Relaxed structures from a DFT study of interstitial Cl at the 30° Shockley partial in Si (Fd-3m)

They can include metastable forms and reference structures, such as a clean host or a free molecule. Learned potentials proposed many of the starting structures, and made any amorphous part.

The defect in the dipole's cell (ClSi576, charge -1), relaxed in r2SCAN:
577
Lattice="20.5541 -18.8822 0.9265 19.5229 18.8822 -0.7957 0 0 15.3992" pbc="T T T"
Si 11.997 9.024 -0.31
Si 27.567 9.825 -0.271
Si 16.496 5.885 -0.155
Si 25.374 6.68 -0.195
Si 25.359 9.027 -0.194
Si 14.237 9.801 -0.195
Si 14.272 12.166 -0.163
Si 16.546 3.53 -0.092
Si 23.164 5.889 -0.144
Si 18.72 6.668 -0.133
Si 18.705 9.024 -0.141
Si 20.928 9.809 -0.14
Si 20.941 12.165 -0.103
Si 16.511 12.951 -0.104
Si 23.16 12.952 -0.132
Si 23.199 15.307 -0.059
Si 16.573 15.309 -0.022
Si 18.812 16.108 -0.008
Si 12.382 -0.415 0.149
Si 14.553 0.385 0.073
Si 12.429 -2.782 0.274
Si 25.753 -2.72 0.264
Si 28.083 -6.657 0.416
Si 10.292 -6.035 0.438
Si 10.29 -3.727 0.443
Si 30.356 -5.936 0.545
Si 8.052 -6.726 0.556
Si 5.882 -2.774 0.677
Si 5.956 -0.393 0.856
Si 3.792 0.41 0.948
Si 30.658 -3.662 1.04
Si 32.844 -2.773 1.041
Si 39.55 -0.406 1.074
Si 37.356 0.396 1.128
Si 4.069 2.764 1.171
Si 32.855 -0.391 1.329
Si 6.338 3.528 1.253
Si 6.382 5.892 1.329
Si 33.112 3.602 1.431
Si 33.133 5.942 1.476
Si 8.632 6.644 1.525
Si 30.905 2.857 1.627
Si 28.697 6.714 1.592
Si 28.689 9.054 1.623
Si 10.893 9.805 1.608
Si 9.19 -0.625 1.724
Si 10.951 2.69 1.683
Si 26.538 3.544 1.749
Si 13.135 5.874 1.683
Si 26.499 5.898 1.71
Si 15.36 9.023 1.743
Si 24.25 9.805 1.741
Si 24.337 2.752 1.824
Si 13.174 3.512 1.763
Si 19.835 5.883 1.798
Si 15.365 6.662 1.757
Si 22.051 6.669 1.784
Si 22.034 9.021 1.78
Si 17.59 9.807 1.784
Si 17.614 12.166 1.823
Si 24.255 12.152 1.775
Si 19.842 12.955 1.833
Si 28.84 -0.394 1.894
Si 24.462 0.401 1.915
Si 17.673 2.742 1.853
Si 19.888 3.529 1.851
Si 19.896 15.312 1.913
Si 22.12 16.109 1.89
Si 15.597 -0.405 2.043
Si 22.261 -0.398 1.96
Si 11.25 0.365 2.046
Si 17.8 0.39 1.998
Si 17.963 -16.116 2.098
Si 20.19 -15.321 2.084
Si 20.179 -3.537 2.114
Si 15.73 -2.757 2.134
Si 22.394 -2.749 2.116
Si 20.242 -12.964 2.157
Si 15.822 -12.161 2.207
Si 22.473 -12.181 2.176
Si 15.825 -9.812 2.233
Si 22.491 -9.821 2.206
Si 18.042 -9.029 2.199
Si 18.021 -6.676 2.187
Si 24.71 -6.683 2.23
Si 13.576 -5.909 2.249
Si 20.238 -5.892 2.177
Si 13.533 -3.556 2.2
Si 26.904 -3.543 2.222
Si 11.389 -9.066 2.347
Si 24.725 -9.044 2.255
Si 26.942 -5.899 2.318
Si 9.175 -2.885 2.334
Si 30.897 0.594 2.252
Si 29.206 -9.856 2.414
Si 11.379 -6.728 2.374
Si 31.486 -6.703 2.524
Si 6.945 -5.955 2.5
Si 29.114 -2.705 2.462
Si 6.966 -3.617 2.552
Si 33.74 -5.94 2.704
Si 7.26 0.363 2.706
Si 33.919 -3.593 2.906
Si 36.127 -2.776 2.891
Si 2.719 -0.404 2.866
Si 0.528 0.4 2.92
Si 36.309 -0.412 3.064
Si 34.145 0.393 3.158
Si 7.482 2.703 3.161
Si 34.205 2.772 3.311
Si 32.026 6.714 3.418
Si 9.752 3.429 3.543
Si 29.787 3.707 3.514
Si 9.755 5.819 3.484
Si 29.786 6.018 3.525
Si 11.993 6.632 3.589
Si 25.385 6.678 3.644
Si 12.004 9.006 3.558
Si 27.581 9.811 3.575
Si 14.313 2.731 3.727
Si 27.644 2.768 3.672
Si 23.222 3.536 3.748
Si 16.49 5.88 3.696
Si 23.173 5.888 3.702
Si 18.714 6.666 3.717
Si 18.705 9.022 3.71
Si 25.366 9.028 3.651
Si 14.243 9.79 3.669
Si 20.927 9.81 3.709
Si 14.277 12.153 3.713
Si 20.948 12.167 3.746
Si 23.169 12.956 3.715
Si 27.689 0.4 3.783
Si 21.016 2.745 3.781
Si 16.537 3.523 3.759
Si 16.515 12.944 3.761
Si 23.22 15.312 3.787
Si 18.95 -0.397 3.912
Si 25.516 -0.398 3.877
Si 21.151 0.393 3.882
Si 16.618 15.301 3.881
Si 18.835 16.106 3.875
Si 21.278 -16.115 4.003
Si 16.889 -15.312 4.049
Si 23.521 -15.323 4.03
Si 19.057 -2.75 4.027
Si 14.44 0.382 3.951
Si 16.921 -12.956 4.115
Si 23.58 -12.964 4.105
Si 19.142 -12.172 4.092
Si 19.151 -9.816 4.121
Si 21.375 -9.034 4.127
Si 21.355 -6.678 4.11
Si 16.908 -5.895 4.112
Si 23.58 -5.898 4.139
Si 16.851 -3.543 4.057
Si 23.523 -3.542 4.061
Si 12.421 -2.778 4.13
Si 25.741 -2.741 4.099
Si 12.229 -0.433 4.053
Si 25.824 -12.191 4.172
Si 12.51 -9.836 4.242
Si 25.849 -9.824 4.194
Si 14.716 -9.032 4.167
Si 14.698 -6.683 4.161
Si 28.09 -9.046 4.311
Si 28.096 -6.669 4.266
Si 10.248 -5.915 4.295
Si 10.23 -3.554 4.306
Si 8.049 -6.725 4.406
Si 30.337 -5.86 4.385
Si 30.368 -3.475 4.378
Si 5.923 -2.792 4.52
Si 6.135 -0.43 4.645
Si 32.659 -2.737 4.713
Si 30.931 0.601 4.702
Si 3.927 0.391 4.754
Si 32.988 -0.399 5.041
Si 39.507 -0.405 4.973
Si 37.317 0.402 5.041
Si 4.087 2.755 5.011
Si 6.351 3.516 5.087
Si 6.39 5.884 5.17
Si 30.929 2.859 5.348
Si 33.13 3.614 5.251
Si 33.139 5.951 5.321
Si 8.636 6.641 5.372
Si 10.881 9.826 5.448
Si 13.128 5.857 5.542
Si 28.692 6.723 5.484
Si 28.688 9.06 5.494
Si 28.967 -0.359 5.642
Si 10.923 2.675 5.55
Si 13.159 3.492 5.62
Si 26.526 3.554 5.592
Si 19.836 5.884 5.644
Si 26.492 5.907 5.564
Si 15.361 6.649 5.612
Si 22.051 6.67 5.626
Si 15.362 9.009 5.6
Si 22.033 9.021 5.627
Si 17.593 9.798 5.638
Si 24.247 9.807 5.583
Si 24.251 12.153 5.626
Si 17.674 2.743 5.698
Si 24.33 2.751 5.677
Si 19.887 3.531 5.694
Si 17.622 12.156 5.678
Si 19.85 12.951 5.685
Si 22.143 16.109 5.742
Si 15.626 -0.405 5.847
Si 22.238 -0.399 5.833
Si 17.818 0.392 5.816
Si 24.433 0.398 5.797
Si 19.924 15.307 5.774
Si 20.189 -15.316 5.944
Si 17.961 -16.111 5.962
Si 20.241 -12.959 6.011
Si 22.471 -12.174 6.03
Si 18.019 -6.675 6.04
Si 20.235 -5.892 6.028
Si 13.537 -3.56 6.047
Si 20.173 -3.538 5.964
Si 15.732 -2.758 5.973
Si 22.385 -2.751 5.962
Si 11.095 0.345 5.995
Si 15.827 -12.156 6.052
Si 15.827 -9.807 6.084
Si 22.493 -9.815 6.056
Si 18.043 -9.027 6.05
Si 24.727 -9.035 6.105
Si 24.718 -6.672 6.077
Si 13.581 -5.911 6.091
Si 26.915 -3.513 6.054
Si 11.389 -9.068 6.171
Si 11.383 -6.732 6.174
Si 26.951 -5.879 6.155
Si 29.147 -2.678 6.161
Si 29.206 -9.86 6.261
Si 31.455 -6.677 6.344
Si 9.149 -2.873 6.312
Si 6.939 -5.958 6.354
Si 6.949 -3.621 6.431
Si 33.698 -5.907 6.541
Si 33.748 -3.537 6.651
Si 36.011 -2.766 6.705
Si 2.785 -0.404 6.67
Si 0.592 0.401 6.738
Si 7.095 0.392 6.661
Si 36.16 -0.399 6.945
Si 9.147 -0.621 6.97
Si 33.953 0.424 7.048
Si 7.452 2.721 7.032
Si 34.16 2.787 7.163
Si 29.839 3.555 7.342
Si 9.748 5.825 7.338
Si 32.028 6.719 7.266
Si 9.737 3.438 7.4
Si 29.826 5.914 7.365
Si 11.987 6.64 7.438
Si 11.996 9.017 7.395
Si 27.566 9.828 7.424
Si 27.644 2.784 7.508
Si 16.497 5.881 7.548
Si 25.365 6.695 7.484
Si 25.356 9.037 7.496
Si 14.234 9.803 7.507
Si 14.262 12.171 7.537
Si 27.822 0.438 7.562
Si 14.328 2.729 7.575
Si 21.001 2.745 7.629
Si 16.547 3.527 7.609
Si 23.205 3.541 7.591
Si 23.16 5.892 7.55
Si 18.721 6.665 7.569
Si 18.709 9.02 7.564
Si 20.93 9.807 7.562
Si 20.945 12.162 7.601
Si 16.503 12.951 7.597
Si 23.164 12.95 7.57
Si 23.208 15.305 7.65
Si 25.613 -0.387 7.694
Si 21.099 0.392 7.731
Si 16.565 15.31 7.686
Si 18.808 16.107 7.701
Si 21.294 -16.114 7.849
Si 12.382 -0.415 7.848
Si 18.901 -0.4 7.768
Si 14.553 0.384 7.772
Si 16.864 -15.315 7.903
Si 23.535 -15.324 7.872
Si 23.586 -12.964 7.949
Si 19.135 -12.174 7.943
Si 16.838 -3.541 7.907
Si 23.519 -3.535 7.901
Si 19.042 -2.751 7.874
Si 25.739 -2.735 7.927
Si 16.912 -12.958 7.967
Si 25.83 -12.196 8.016
Si 19.15 -9.817 7.971
Si 25.85 -9.827 8.04
Si 14.711 -9.034 8.018
Si 21.375 -9.033 7.977
Si 14.688 -6.685 8.014
Si 21.357 -6.676 7.958
Si 16.898 -5.894 7.964
Si 23.582 -5.892 7.983
Si 12.43 -2.782 7.973
Si 12.496 -9.817 8.093
Si 28.089 -6.664 8.104
Si 10.293 -6.035 8.137
Si 10.291 -3.727 8.142
Si 30.336 -3.448 8.112
Si 28.088 -9.043 8.157
Si 30.322 -5.839 8.216
Si 8.052 -6.723 8.254
Si 5.889 -2.774 8.382
Si 32.599 -2.715 8.558
Si 5.958 -0.394 8.559
Si 3.794 0.41 8.652
Si 39.55 -0.406 8.78
Si 37.357 0.397 8.835
Si 4.069 2.764 8.873
Si 32.823 -0.37 8.979
Si 6.338 3.528 8.954
Si 6.382 5.892 9.029
Si 33.113 3.614 9.126
Si 33.134 5.952 9.174
Si 8.631 6.645 9.225
Si 30.897 2.896 9.313
Si 28.694 6.728 9.286
Si 28.689 9.063 9.321
Si 10.877 9.832 9.29
Si 9.192 -0.626 9.425
Si 10.951 2.69 9.384
Si 26.504 3.603 9.407
Si 13.136 5.873 9.386
Si 26.484 5.941 9.394
Si 15.358 9.025 9.442
Si 24.252 9.803 9.44
Si 24.322 2.763 9.513
Si 13.175 3.511 9.465
Si 19.837 5.881 9.5
Si 15.365 6.664 9.458
Si 22.052 6.668 9.482
Si 22.037 9.02 9.481
Si 17.589 9.808 9.484
Si 17.611 12.167 9.521
Si 24.258 12.15 9.476
Si 19.839 12.954 9.534
Si 22.235 -0.395 9.645
Si 28.813 -0.345 9.558
Si 24.428 0.408 9.583
Si 17.672 2.741 9.554
Si 19.887 3.528 9.55
Si 19.891 15.311 9.616
Si 22.117 16.108 9.594
Si 15.597 -0.404 9.744
Si 11.252 0.365 9.746
Si 17.799 0.39 9.697
Si 17.964 -16.115 9.801
Si 20.191 -15.319 9.786
Si 20.163 -3.538 9.806
Si 15.731 -2.757 9.834
Si 22.37 -2.746 9.794
Si 20.243 -12.963 9.858
Si 15.824 -12.156 9.906
Si 22.473 -12.18 9.876
Si 15.826 -9.808 9.933
Si 22.49 -9.82 9.905
Si 18.042 -9.027 9.899
Si 18.02 -6.675 9.886
Si 24.707 -6.68 9.924
Si 13.577 -5.907 9.949
Si 20.236 -5.892 9.875
Si 13.534 -3.555 9.9
Si 26.877 -3.527 9.883
Si 29.093 -2.684 9.901
Si 30.879 0.635 9.904
Si 11.39 -9.062 10.046
Si 24.723 -9.042 9.952
Si 26.935 -5.888 9.995
Si 9.179 -2.886 10.036
Si 29.202 -9.857 10.108
Si 11.381 -6.725 10.074
Si 31.45 -6.668 10.172
Si 6.948 -5.957 10.201
Si 6.972 -3.619 10.255
Si 33.696 -5.909 10.377
Si 7.263 0.363 10.408
Si 33.737 -3.546 10.471
Si 36.008 -2.775 10.541
Si 2.719 -0.405 10.569
Si 0.528 0.399 10.623
Si 36.276 -0.418 10.753
Si 34.107 0.382 10.843
Si 7.483 2.704 10.861
Si 34.191 2.765 11.005
Si 32.028 6.721 11.118
Si 9.753 3.431 11.243
Si 29.781 3.737 11.204
Si 9.755 5.822 11.182
Si 29.784 6.042 11.223
Si 11.994 9.024 11.24
Si 27.577 0.546 11.338
Si 27.603 2.878 11.325
Si 11.99 6.645 11.284
Si 25.383 6.684 11.349
Si 27.582 9.811 11.278
Si 14.315 2.73 11.428
Si 23.218 3.539 11.446
Si 16.491 5.88 11.396
Si 23.173 5.891 11.403
Si 18.716 6.666 11.418
Si 18.705 9.022 11.409
Si 25.366 9.031 11.355
Si 14.232 9.809 11.356
Si 20.929 9.809 11.409
Si 14.258 12.178 11.383
Si 20.948 12.166 11.445
Si 16.498 12.953 11.449
Si 23.17 12.953 11.416
Si 25.466 -0.372 11.549
Si 21.014 2.746 11.482
Si 16.539 3.523 11.461
Si 16.546 15.312 11.539
Si 23.221 15.31 11.487
Si 18.947 -0.397 11.613
Si 21.147 0.394 11.581
Si 18.788 16.107 11.554
Si 21.277 -16.115 11.704
Si 16.878 -15.316 11.747
Si 23.521 -15.322 11.73
Si 23.481 -3.54 11.739
Si 19.059 -2.75 11.729
Si 25.682 -2.724 11.741
Si 14.443 0.382 11.653
Si 16.917 -12.959 11.814
Si 23.579 -12.964 11.804
Si 19.139 -12.174 11.791
Si 19.149 -9.817 11.821
Si 21.373 -9.035 11.826
Si 21.353 -6.679 11.81
Si 16.91 -5.893 11.813
Si 23.578 -5.896 11.833
Si 16.853 -3.542 11.759
Si 30.338 -3.47 11.82
Si 12.424 -2.777 11.832
Si 12.232 -0.433 11.754
Si 25.822 -12.191 11.871
Si 12.513 -9.83 11.943
Si 25.845 -9.824 11.891
Si 14.718 -9.028 11.868
Si 14.699 -6.68 11.862
Si 28.081 -6.669 11.943
Si 28.085 -9.046 12.005
Si 10.25 -5.915 11.996
Si 30.31 -5.847 12.048
Si 10.233 -3.554 12.008
Si 8.05 -6.725 12.108
Si 5.924 -2.793 12.22
Si 6.136 -0.431 12.345
Si 30.9 0.632 12.341
Si 32.603 -2.734 12.388
Si 3.928 0.392 12.453
Si 32.937 -0.401 12.731
Si 39.491 -0.407 12.666
Si 37.296 0.395 12.731
Si 4.088 2.756 12.711
Si 6.352 3.518 12.786
Si 33.123 3.61 12.948
Si 6.391 5.887 12.869
Si 30.915 2.872 13.037
Si 33.138 5.949 13.021
Si 8.637 6.646 13.07
Si 10.878 9.84 13.137
Si 28.808 -2.481 13.223
Si 28.809 -0.159 13.155
Si 10.924 2.676 13.249
Si 13.126 5.864 13.236
Si 28.693 6.723 13.192
Si 28.689 9.06 13.199
Si 13.159 3.497 13.318
Si 26.523 3.563 13.303
Si 19.838 5.883 13.346
Si 26.491 5.913 13.274
Si 15.359 6.657 13.306
Si 22.054 6.669 13.33
Si 15.357 9.019 13.288
Si 22.034 9.02 13.328
Si 17.589 9.804 13.332
Si 24.25 9.802 13.291
Si 24.252 12.149 13.329
Si 17.677 2.743 13.4
Si 24.327 2.76 13.379
Si 19.891 3.53 13.399
Si 17.615 12.163 13.365
Si 19.844 12.953 13.378
Si 22.129 16.109 13.43
Si 15.63 -0.405 13.55
Si 22.233 -0.397 13.535
Si 17.823 0.391 13.52
Si 24.423 0.407 13.497
Si 19.902 15.31 13.452
Si 20.181 -15.32 13.642
Si 17.951 -16.118 13.659
Si 20.237 -12.962 13.711
Si 22.469 -12.175 13.729
Si 18.02 -6.675 13.741
Si 20.237 -5.892 13.729
Si 13.541 -3.559 13.749
Si 20.177 -3.538 13.668
Si 26.784 -3.527 13.722
Si 15.737 -2.758 13.677
Si 22.391 -2.748 13.668
Si 11.096 0.346 13.695
Si 15.826 -12.157 13.752
Si 15.826 -9.808 13.784
Si 22.49 -9.816 13.756
Si 18.043 -9.027 13.751
Si 24.726 -9.037 13.804
Si 24.715 -6.673 13.777
Si 13.582 -5.911 13.792
Si 26.955 -5.887 13.843
Si 11.39 -9.068 13.873
Si 11.384 -6.731 13.876
Si 29.204 -9.853 13.956
Si 31.463 -6.654 14.011
Si 9.149 -2.873 14.012
Si 6.939 -5.959 14.055
Si 6.949 -3.623 14.131
Si 33.707 -5.908 14.237
Si 33.722 -3.547 14.348
Si 35.988 -2.767 14.399
Si 2.78 -0.404 14.364
Si 0.586 0.399 14.43
Si 7.096 0.393 14.359
Si 36.141 -0.402 14.639
Si 9.147 -0.621 14.668
Si 7.453 2.722 14.731
Cl 30.311 -2.18 14.833
Si 33.923 0.401 14.75
Si 34.145 2.77 14.864
Si 9.748 5.827 15.035
Si 32.028 6.713 14.967
Si 9.737 3.44 15.098
Si 29.844 3.536 15.055
Si 29.828 5.9 15.071
Si 11.986 6.645 15.133
Si 27.65 2.762 15.214
Si 27.821 0.408 15.272
Si 14.328 2.731 15.273
Si 21.008 2.744 15.334
Si 23.214 3.538 15.303
Si 25.607 -0.379 15.398
Si 21.111 0.391 15.445
Si 21.292 -16.115 15.545
Si 18.91 -0.4 15.474
Si 16.852 -15.325 15.6
Si 23.533 -15.324 15.57
Si 23.586 -12.964 15.648
Si 19.131 -12.178 15.643
Si 16.845 -3.541 15.61
Si 23.531 -3.535 15.613
Si 19.051 -2.752 15.581
Si 16.907 -12.965 15.665
Si 25.831 -12.195 15.715
Si 19.149 -9.82 15.671
Si 25.851 -9.825 15.74
Si 14.71 -9.036 15.719
Si 21.375 -9.034 15.678
Si 14.688 -6.686 15.715
Si 21.36 -6.676 15.659
Si 16.899 -5.895 15.665
Si 23.587 -5.893 15.688
Si 12.495 -9.822 15.794
Si 28.092 -9.042 15.857
